Relaxed surfaces of BaPaHfSiN3 (Cmcm)

Miller indices refer to the conventional cell with roughly a = 4.0 Å, b = 28.7 Å, c = 4.0 Å. A slab's termination, or an adsorbate's site, needn't be the most stable one. Unless it was free, the lattice is the bulk crystal's, which may come from another functional.

A (010) slab (2 Ba, 2 Hf, 6 N, 2 Pa and 2 Si atoms), relaxed in r2SCAN+rVV10:
14
Lattice="3.9949 0 0 0 4.0502 0 0 0 28.1584" pbc="T T F"
Ba 0.999 0 7.791
N 2.996 2.025 8.159
Hf 2.996 2.025 10.142
N 2.996 0 10.838
N 0.999 2.025 10.928
Pa 0.999 0 12.029
Si 2.996 2.025 13.484
Si 0.999 2.025 14.674
Pa 2.996 0 16.129
N 2.996 2.025 17.23
N 0.999 0 17.32
Hf 0.999 2.025 18.016
N 0.999 2.025 19.999
Ba 2.996 0 20.368
